Relaxed structures from a DFT study of the As vacancy at the Ga core of the 30° Shockley partial in GaAs (F-43m)

They can include metastable forms and reference structures, such as a clean host or a free molecule. Learned potentials proposed many of the starting structures, and made any amorphous part.

The defect in the dipole's cell (As287Ga288, charge +2, net moment 1 μB), relaxed in r2SCAN:
575
Lattice="21.4436 -19.6645 0.9696 20.3312 19.6645 -0.8532 0 0 16.0337" pbc="T T T"
As 12.495 9.398 -0.348
Ga 28.723 10.239 -0.299
As 17.198 6.135 -0.176
Ga 26.456 6.954 -0.202
As 19.488 9.4 -0.164
As 26.428 9.401 -0.212
Ga 14.828 10.213 -0.234
Ga 21.805 10.213 -0.16
As 14.851 12.678 -0.216
Ga 24.114 13.482 -0.159
As 21.923 2.857 -0.054
Ga 17.266 3.685 -0.106
Ga 24.22 3.685 -0.083
As 24.154 6.134 -0.144
Ga 19.517 6.947 -0.144
As 21.804 12.666 -0.132
Ga 17.184 13.492 -0.144
As 17.24 15.949 -0.071
As 24.134 15.935 -0.088
Ga 19.574 16.78 -0.04
As 12.977 -0.454 0.146
As 19.756 -0.408 0.085
Ga 15.225 0.415 0.064
Ga 22.06 0.407 0.075
As 17.578 -3.676 0.219
As 24.595 -3.653 0.243
Ga 19.884 -2.858 0.193
As 27.006 -0.332 0.164
Ga 12.995 -2.914 0.287
Ga 26.909 -2.784 0.265
Ga 29.485 0.535 0.285
As 29.292 -6.947 0.421
As 31.656 -3.565 0.414
Ga 10.735 -6.296 0.461
Ga 31.616 -6.099 0.523
As 10.762 -3.889 0.471
As 8.395 -6.996 0.585
Ga 6.099 -2.901 0.71
Ga 34.014 -2.762 0.839
As 6.131 -0.427 0.85
Ga 3.89 0.441 0.953
As 41.177 -0.419 1.071
Ga 38.881 0.417 1.119
As 33.922 -0.314 1.167
As 4.214 2.882 1.194
Ga 6.578 3.679 1.264
As 6.633 6.137 1.372
Ga 34.47 3.739 1.465
As 34.512 6.185 1.509
As 32.16 2.969 1.638
Ga 8.98 6.913 1.565
Ga 11.327 10.23 1.631
As 11.43 2.806 1.687
As 13.691 6.127 1.731
Ga 29.904 7.026 1.655
As 29.893 9.457 1.683
As 9.58 -0.619 1.759
Ga 13.747 3.67 1.806
Ga 27.665 3.698 1.812
As 27.626 6.15 1.794
Ga 16.018 6.946 1.812
As 15.999 9.404 1.785
As 22.962 9.396 1.842
Ga 18.325 10.217 1.836
Ga 25.27 10.21 1.802
As 25.263 12.659 1.828
As 18.442 2.861 1.923
As 25.384 2.867 1.927
Ga 20.75 3.678 1.933
As 20.682 6.129 1.87
Ga 22.992 6.945 1.859
As 18.336 12.674 1.863
Ga 20.657 13.491 1.882
Ga 23.02 16.777 1.944
Ga 25.574 0.421 2.007
Ga 31.566 0.566 2.003
As 20.702 15.947 1.957
As 16.296 -0.411 2.124
As 23.271 -0.41 2.075
Ga 11.768 0.393 2.078
Ga 18.597 0.414 2.086
As 18.719 -16.787 2.176
Ga 21.036 -15.954 2.154
As 21.103 -13.498 2.238
As 21.064 -3.678 2.205
Ga 16.421 -2.863 2.223
Ga 23.375 -2.86 2.212
Ga 16.491 -12.668 2.291
Ga 23.426 -12.682 2.256
As 16.503 -10.217 2.322
As 23.454 -10.221 2.292
Ga 18.814 -9.401 2.285
Ga 25.781 -9.416 2.343
As 18.799 -6.947 2.274
As 25.777 -6.948 2.327
Ga 14.165 -6.149 2.347
Ga 21.112 -6.132 2.265
As 14.127 -3.697 2.307
As 28.068 -3.654 2.337
Ga 28.11 -6.16 2.409
Ga 9.558 -3.007 2.402
As 30.448 -10.273 2.498
Ga 11.881 -9.425 2.453
As 11.868 -6.986 2.487
Ga 30.463 -3.274 2.467
As 32.792 -6.951 2.558
Ga 7.235 -6.196 2.607
Ga 35.133 -6.154 2.745
As 7.251 -3.753 2.661
Ga 7.486 0.412 2.739
As 35.186 -3.69 2.805
Ga 37.538 -2.878 2.907
As 2.808 -0.423 2.958
Ga 0.52 0.422 3.007
As 37.673 -0.417 3.077
Ga 35.368 0.399 3.101
As 7.794 2.823 3.257
As 35.604 2.863 3.411
Ga 33.38 7.005 3.534
Ga 10.171 3.577 3.613
Ga 31.104 3.878 3.647
As 10.163 6.063 3.603
As 31.049 6.282 3.656
Ga 12.493 6.919 3.71
As 12.495 9.396 3.663
Ga 28.738 10.233 3.712
As 28.844 2.903 3.833
As 17.192 6.128 3.833
Ga 26.461 6.959 3.801
As 19.488 9.398 3.843
As 26.434 9.407 3.796
Ga 14.825 10.217 3.777
Ga 21.805 10.216 3.849
As 14.843 12.685 3.794
Ga 24.128 13.492 3.849
As 14.933 2.854 3.854
Ga 17.258 3.674 3.905
Ga 24.219 3.682 3.924
As 24.161 6.132 3.863
Ga 19.512 6.943 3.865
As 21.814 12.672 3.875
Ga 17.177 13.494 3.867
As 24.176 15.95 3.917
As 17.224 15.953 3.945
As 21.925 2.859 3.951
Ga 19.554 16.78 3.972
As 19.796 -0.412 4.082
As 26.63 -0.449 4.089
Ga 15.069 0.41 4.096
Ga 22.093 0.412 4.066
As 22.172 -16.784 4.152
Ga 17.573 -15.955 4.194
Ga 24.505 -15.957 4.172
Ga 19.947 -12.679 4.25
As 17.592 -3.684 4.223
As 24.543 -3.692 4.245
Ga 19.894 -2.863 4.198
As 12.742 -0.434 4.201
As 17.633 -13.5 4.276
As 24.576 -13.502 4.264
Ga 26.91 -12.699 4.335
As 19.966 -10.223 4.286
Ga 15.355 -9.403 4.338
Ga 22.283 -9.41 4.292
As 15.336 -6.957 4.335
As 22.271 -6.954 4.28
Ga 17.64 -6.136 4.28
Ga 24.59 -6.149 4.317
Ga 12.947 -2.882 4.299
Ga 26.862 -2.896 4.334
As 13.053 -10.229 4.421
As 26.944 -10.236 4.362
As 29.293 -6.966 4.443
Ga 28.769 0.545 4.435
Ga 29.279 -9.444 4.478
Ga 10.675 -6.134 4.479
As 10.641 -3.656 4.494
As 31.696 -3.67 4.537
As 8.387 -6.986 4.597
Ga 31.635 -6.171 4.559
Ga 32.038 0.591 4.595
Ga 6.166 -2.901 4.713
Ga 34.077 -2.837 4.818
As 6.402 -0.437 4.809
Ga 4.072 0.415 4.923
As 34.218 -0.395 5.115
As 41.1 -0.418 5.09
Ga 38.803 0.421 5.132
As 4.241 2.871 5.191
Ga 6.592 3.668 5.257
Ga 34.482 3.744 5.425
As 6.642 6.13 5.369
As 34.52 6.186 5.512
As 32.206 2.897 5.552
Ga 8.984 6.911 5.568
Ga 11.33 10.218 5.649
As 11.389 2.783 5.719
As 13.679 6.109 5.745
Ga 29.911 7.008 5.699
As 29.894 9.444 5.705
Ga 13.728 3.645 5.825
As 27.622 6.149 5.801
Ga 16.01 6.935 5.821
As 15.996 9.395 5.791
As 22.959 9.393 5.85
Ga 18.323 10.211 5.843
Ga 25.267 10.205 5.81
As 25.256 12.653 5.842
As 18.445 2.86 5.929
As 25.375 2.856 5.94
Ga 20.752 3.676 5.943
Ga 27.654 3.701 5.857
As 20.683 6.127 5.877
Ga 22.992 6.943 5.865
As 18.337 12.67 5.866
Ga 20.659 13.491 5.885
Ga 23.026 16.783 5.937
As 20.708 15.948 5.954
As 16.318 -0.418 6.071
As 23.215 -0.425 6.111
As 30.268 -0.378 6.103
Ga 18.611 0.412 6.057
Ga 25.499 0.409 6.118
As 18.699 -16.786 6.184
Ga 21.021 -15.956 6.164
As 21.093 -13.501 6.246
As 21.051 -3.686 6.22
Ga 16.421 -2.87 6.216
Ga 23.361 -2.877 6.234
Ga 16.495 -12.668 6.295
Ga 23.415 -12.683 6.266
As 16.501 -10.218 6.334
As 23.444 -10.227 6.3
Ga 18.812 -9.404 6.296
As 18.792 -6.951 6.289
As 25.767 -6.965 6.336
Ga 14.168 -6.156 6.34
Ga 21.104 -6.14 6.279
As 14.128 -3.705 6.284
Ga 11.635 0.383 6.276
Ga 11.88 -9.435 6.427
Ga 25.77 -9.425 6.355
As 11.87 -6.996 6.427
Ga 28.094 -6.167 6.421
As 28.057 -3.702 6.354
Ga 30.356 -2.837 6.399
As 30.449 -10.276 6.508
As 32.801 -6.97 6.594
Ga 7.228 -6.208 6.626
Ga 9.526 -3.005 6.62
As 7.226 -3.769 6.707
Ga 35.134 -6.152 6.765
As 35.176 -3.685 6.852
Ga 37.524 -2.872 6.929
As 2.842 -0.414 6.895
Ga 7.346 0.432 6.939
Ga 0.548 0.424 6.956
As 37.63 -0.406 7.13
Ga 35.331 0.477 7.186
As 9.517 -0.612 7.251
As 7.755 2.85 7.286
As 35.578 2.916 7.425
Ga 33.376 7.002 7.538
Ga 10.148 3.595 7.636
Ga 31.088 3.698 7.61
As 10.154 6.073 7.615
As 31.083 6.157 7.655
Ga 12.49 6.918 7.722
As 12.497 9.392 7.677
Ga 28.726 10.229 7.72
As 17.198 6.134 7.842
Ga 26.453 6.946 7.816
As 26.428 9.394 7.802
Ga 14.829 10.211 7.784
As 14.853 12.676 7.803
As 14.956 2.851 7.863
As 28.814 2.888 7.865
Ga 17.268 3.683 7.913
Ga 24.215 3.677 7.943
As 24.153 6.126 7.873
Ga 19.517 6.945 7.874
As 19.487 9.399 7.853
Ga 21.803 10.212 7.858
As 21.801 12.667 7.885
Ga 17.185 13.491 7.872
Ga 24.112 13.483 7.857
As 17.243 15.95 7.945
As 24.131 15.936 7.928
As 21.918 2.853 7.963
Ga 19.575 16.782 7.976
As 22.18 -16.784 8.148
As 19.743 -0.414 8.102
As 26.717 -0.421 8.115
Ga 15.23 0.414 8.084
Ga 22.042 0.405 8.1
Ga 29.001 0.457 8.063
Ga 17.57 -15.95 8.207
Ga 24.514 -15.959 8.17
As 17.572 -3.682 8.235
Ga 19.876 -2.865 8.211
As 12.98 -0.455 8.165
As 17.632 -13.496 8.286
As 24.58 -13.504 8.263
Ga 19.947 -12.679 8.26
Ga 26.916 -12.707 8.337
As 19.967 -10.224 8.295
Ga 15.342 -9.406 8.347
Ga 22.283 -9.411 8.302
As 15.318 -6.955 8.346
As 22.272 -6.956 8.29
Ga 17.626 -6.135 8.291
Ga 24.591 -6.149 8.324
As 24.541 -3.691 8.259
Ga 12.996 -2.916 8.305
Ga 26.853 -2.874 8.315
As 13.03 -10.216 8.43
As 26.947 -10.241 8.368
As 29.292 -6.958 8.448
Ga 29.28 -9.436 8.486
Ga 10.734 -6.3 8.478
Ga 31.615 -6.096 8.545
As 10.763 -3.891 8.488
As 31.636 -3.605 8.456
As 8.396 -7.003 8.603
Ga 6.096 -2.899 8.727
Ga 33.999 -2.836 8.852
As 6.127 -0.425 8.865
Ga 3.884 0.442 8.966
As 41.183 -0.417 9.078
Ga 38.891 0.423 9.114
As 34.194 -0.381 9.208
As 4.211 2.883 9.21
Ga 6.576 3.68 9.281
As 6.632 6.137 9.389
Ga 34.509 3.778 9.478
As 34.531 6.211 9.526
Ga 8.978 6.915 9.584
As 11.43 2.806 9.704
As 32.202 3.031 9.678
Ga 29.915 6.993 9.666
As 29.899 9.433 9.694
Ga 11.324 10.237 9.65
As 9.579 -0.619 9.777
Ga 13.747 3.67 9.825
As 13.691 6.126 9.752
As 27.624 6.149 9.811
Ga 16.018 6.946 9.83
As 15.999 9.404 9.804
Ga 25.27 10.208 9.816
As 25.262 12.658 9.842
As 18.445 2.858 9.943
Ga 27.665 3.703 9.881
As 20.684 6.126 9.888
Ga 22.994 6.941 9.88
As 22.962 9.393 9.858
Ga 18.324 10.217 9.854
As 18.335 12.675 9.881
Ga 20.656 13.493 9.899
As 25.384 2.859 9.951
Ga 20.755 3.674 9.959
As 20.7 15.949 9.975
Ga 23.018 16.778 9.961
As 16.304 -0.412 10.146
As 23.236 -0.42 10.109
As 30.084 -0.413 10.131
Ga 11.768 0.393 10.096
Ga 18.607 0.412 10.116
Ga 25.525 0.412 10.098
As 18.715 -16.783 10.186
Ga 21.034 -15.955 10.167
As 21.051 -3.683 10.226
Ga 16.423 -2.864 10.242
Ga 23.359 -2.871 10.242
Ga 32.229 0.675 10.201
As 21.1 -13.501 10.253
Ga 16.507 -12.655 10.308
Ga 23.423 -12.686 10.272
As 16.506 -10.209 10.34
As 23.448 -10.229 10.308
Ga 18.816 -9.398 10.302
As 25.768 -6.962 10.343
As 18.795 -6.947 10.293
Ga 21.106 -6.135 10.285
As 14.128 -3.7 10.324
As 28.061 -3.686 10.346
Ga 25.772 -9.422 10.36
Ga 14.164 -6.153 10.364
Ga 28.091 -6.149 10.422
Ga 9.557 -3.007 10.418
Ga 30.387 -2.856 10.403
As 30.447 -10.272 10.518
Ga 11.881 -9.433 10.468
As 11.868 -6.992 10.503
As 32.79 -6.947 10.577
Ga 7.234 -6.195 10.62
As 7.25 -3.752 10.676
Ga 35.133 -6.163 10.767
As 35.185 -3.702 10.836
Ga 7.483 0.413 10.755
Ga 37.541 -2.891 10.929
As 2.805 -0.421 10.975
Ga 0.516 0.424 11.024
As 37.78 -0.435 11.118
Ga 35.527 0.418 11.165
As 7.793 2.824 11.274
As 35.623 2.885 11.434
Ga 10.17 3.579 11.63
As 10.163 6.065 11.62
Ga 33.388 7.007 11.556
Ga 31.063 3.868 11.69
As 31.058 6.276 11.68
Ga 12.491 6.924 11.729
As 12.492 9.403 11.682
Ga 28.739 10.233 11.717
Ga 26.464 6.963 11.823
As 26.435 9.41 11.809
Ga 14.825 10.218 11.797
As 14.842 12.684 11.819
As 14.935 2.853 11.872
As 28.833 2.892 11.874
Ga 17.26 3.673 11.924
As 17.193 6.128 11.85
As 24.166 6.129 11.883
Ga 19.513 6.943 11.883
As 19.489 9.398 11.86
Ga 21.806 10.216 11.865
As 21.814 12.672 11.891
Ga 17.176 13.49 11.888
Ga 24.128 13.491 11.864
As 24.176 15.95 11.933
As 21.934 2.857 11.976
Ga 24.23 3.676 11.955
As 17.224 15.948 11.969
Ga 19.555 16.778 11.994
As 19.814 -0.409 12.118
As 26.659 -0.418 12.144
Ga 15.071 0.41 12.114
Ga 22.12 0.41 12.126
Ga 28.914 0.438 12.118
As 22.17 -16.781 12.168
Ga 24.504 -15.955 12.189
Ga 17.592 -15.946 12.216
As 17.595 -3.681 12.245
Ga 19.898 -2.86 12.225
As 12.743 -0.434 12.217
As 17.643 -13.492 12.295
As 24.577 -13.5 12.281
Ga 19.955 -12.675 12.268
As 19.97 -10.219 12.304
Ga 22.286 -9.407 12.309
As 22.273 -6.951 12.298
Ga 17.643 -6.133 12.3
Ga 24.59 -6.143 12.329
As 24.542 -3.688 12.266
Ga 12.948 -2.882 12.316
Ga 26.856 -2.867 12.31
Ga 26.911 -12.694 12.352
As 13.056 -10.227 12.44
As 26.946 -10.23 12.378
Ga 15.358 -9.4 12.357
As 15.338 -6.954 12.353
As 29.294 -6.947 12.45
Ga 29.279 -9.424 12.493
Ga 10.676 -6.134 12.494
Ga 31.62 -6.095 12.544
As 10.642 -3.656 12.51
As 31.653 -3.608 12.466
As 8.387 -6.986 12.607
Ga 6.166 -2.9 12.728
Ga 34.026 -2.866 12.835
As 6.399 -0.436 12.825
Ga 4.07 0.417 12.941
As 41.124 -0.421 13.125
Ga 32.222 0.665 13.059
As 34.359 -0.427 13.153
Ga 38.837 0.425 13.188
As 4.24 2.873 13.208
Ga 6.592 3.671 13.274
As 6.643 6.134 13.385
Ga 34.519 3.772 13.465
As 34.54 6.209 13.537
As 32.219 3.023 13.642
Ga 8.984 6.918 13.584
As 11.389 2.783 13.735
Ga 29.9 7.037 13.704
As 29.894 9.465 13.715
Ga 11.324 10.243 13.661
Ga 13.727 3.646 13.841
As 13.679 6.11 13.761
As 27.624 6.162 13.822
Ga 16.01 6.935 13.837
As 15.997 9.395 13.809
Ga 25.269 10.207 13.826
As 18.448 2.861 13.947
Ga 27.676 3.714 13.868
As 20.685 6.129 13.894
Ga 22.994 6.945 13.881
As 22.961 9.395 13.865
Ga 18.324 10.211 13.86
As 18.338 12.668 13.886
As 25.258 12.654 13.857
Ga 20.66 13.489 13.903
As 25.401 2.862 13.97
Ga 20.755 3.678 13.962
As 20.71 15.945 13.974
Ga 23.028 16.782 13.955
As 16.32 -0.416 14.089
As 30.241 -0.326 14.083
Ga 18.613 0.413 14.08
As 18.707 -16.781 14.211
Ga 21.029 -15.951 14.186
As 21.071 -3.671 14.243
Ga 16.423 -2.867 14.234
As 23.306 -0.4 14.165
Ga 25.636 0.42 14.2
As 21.098 -13.496 14.267
Ga 16.513 -12.652 14.316
Ga 23.42 -12.676 14.284
As 23.451 -10.219 14.317
Ga 18.822 -9.393 14.314
As 18.803 -6.94 14.308
As 25.779 -6.948 14.348
Ga 21.116 -6.126 14.298
As 14.13 -3.701 14.302
As 28.077 -3.664 14.342
Ga 23.384 -2.853 14.258
Ga 11.633 0.383 14.291
As 16.512 -10.205 14.354
Ga 11.883 -9.427 14.443
Ga 25.776 -9.411 14.37
As 11.872 -6.99 14.444
Ga 14.17 -6.152 14.358
Ga 28.103 -6.13 14.422
Ga 30.376 -2.774 14.359
As 30.449 -10.267 14.521
As 32.79 -6.936 14.585
Ga 7.229 -6.208 14.638
Ga 9.526 -3.005 14.635
As 7.226 -3.769 14.721
Ga 35.128 -6.141 14.787
As 35.16 -3.675 14.872
Ga 37.516 -2.874 14.949
As 2.85 -0.416 14.918
Ga 0.558 0.423 14.989
Ga 7.345 0.432 14.955
As 37.632 -0.41 15.172
As 9.516 -0.612 15.267
Ga 35.319 0.451 15.296
As 7.756 2.85 15.302
As 35.586 2.901 15.46
As 10.154 6.075 15.63
Ga 33.389 7.028 15.561
Ga 10.148 3.596 15.651
Ga 31.064 3.824 15.7
As 31.081 6.248 15.672
Ga 12.489 6.922 15.735
As 14.955 2.853 15.878
As 28.841 2.897 15.859
As 22.185 -16.782 16.17
Ga 17.573 -15.95 16.235
Ga 24.517 -15.957 16.189
As 17.636 -13.495 16.308
As 24.583 -13.501 16.281
Ga 19.951 -12.673 16.28
As 19.976 -10.216 16.313
Ga 22.294 -9.397 16.319
As 22.294 -6.937 16.307
Ga 17.632 -6.128 16.308
Ga 24.616 -6.117 16.335
Ga 26.919 -12.703 16.354
As 13.04 -10.195 16.448
As 26.949 -10.235 16.384
Ga 15.35 -9.393 16.366
As 15.325 -6.945 16.364
Ga 29.282 -9.431 16.501
